Relaxed crystal structures

CeTmRu (Pnma), relaxed in r2SCAN:
{"group": "Pnma", "cell": {"a": 7.121, "b": 5.108, "c": 8.027}, "sites": [["Ce", "4c", 0.0353, 0.25, 0.1664], ["Tm", "4c", 0.1339, 0.25, 0.597], ["Ru", "4c", 0.2335, 0.25, 0.9521]]}
